Relaxed point defects in NbCo5 (P4/mmm)

Each is one defect in a periodic cell, named by the atoms that it adds and removes. Nearby atoms may have rearranged, and its site needn't be the most stable one. Unless it was free, the lattice is the bulk crystal's, which may come from another functional.

One interstitial H atom (Co50HNb10, net moment 56 μB), relaxed in r2SCAN with the lattice free:
61
Lattice="7.1777 -3.5888 0 3.5888 7.1777 0 0 0 10.8129" pbc="T T T"
Co 5.401 -1.786 1.812
Nb 3.618 0.001 1.777
Nb 7.175 0.024 1.777
Co 1.808 1.807 1.829
Co 5.392 1.811 1.812
Co 8.982 1.802 1.812
Nb 3.614 3.617 1.777
Nb 7.191 3.601 1.761
Co 5.4 5.4 1.812
Nb 3.59 7.174 1.777
Co 3.604 -1.785 3.721
Co 7.191 -1.783 3.718
Co 1.809 0.013 3.718
Co 5.396 0.012 3.725
Co 3.602 1.808 3.718
Co 7.189 1.81 3.721
Co 1.807 3.601 3.718
Co 5.399 3.603 3.721
Co 8.983 3.599 3.721
Co 3.602 5.396 3.725
Co 5.398 -1.783 5.388
Co 0.014 0.014 5.388
Co 3.6 0.013 5.388
Co 7.193 0.012 5.388
Co 1.808 1.807 5.388
Co 5.395 1.808 5.388
Co 8.984 1.806 5.388
Co 3.601 3.599 5.388
Co 7.191 3.601 5.388
Co 5.397 5.397 5.388
Co 3.604 -1.785 7.055
Co 7.191 -1.783 7.058
Co 1.809 0.013 7.058
Co 5.396 0.012 7.051
Co 3.602 1.808 7.058
Co 7.189 1.81 7.055
Co 1.807 3.601 7.058
Co 5.399 3.603 7.055
Co 8.983 3.599 7.055
Co 3.602 5.396 7.051
Co 1.808 1.807 8.948
Co 5.401 -1.786 8.965
Nb 3.618 0.001 9
Nb 7.175 0.024 9
Co 5.392 1.811 8.965
Co 8.982 1.802 8.965
Nb 3.614 3.617 9
Nb 7.191 3.601 9.015
Co 5.4 5.4 8.965
Nb 3.59 7.174 9
Co 3.604 -1.78 10.795
Co 7.176 -1.784 10.795
Co 1.809 -0.002 10.795
Co 5.396 0.012 10.795
Co 8.983 0.027 10.795
H 1.808 1.807 10.795
Co 3.617 1.809 10.795
Co 7.189 1.805 10.795
Co 5.394 3.604 10.795
Co 8.987 3.599 10.795
Co 3.602 5.396 10.795
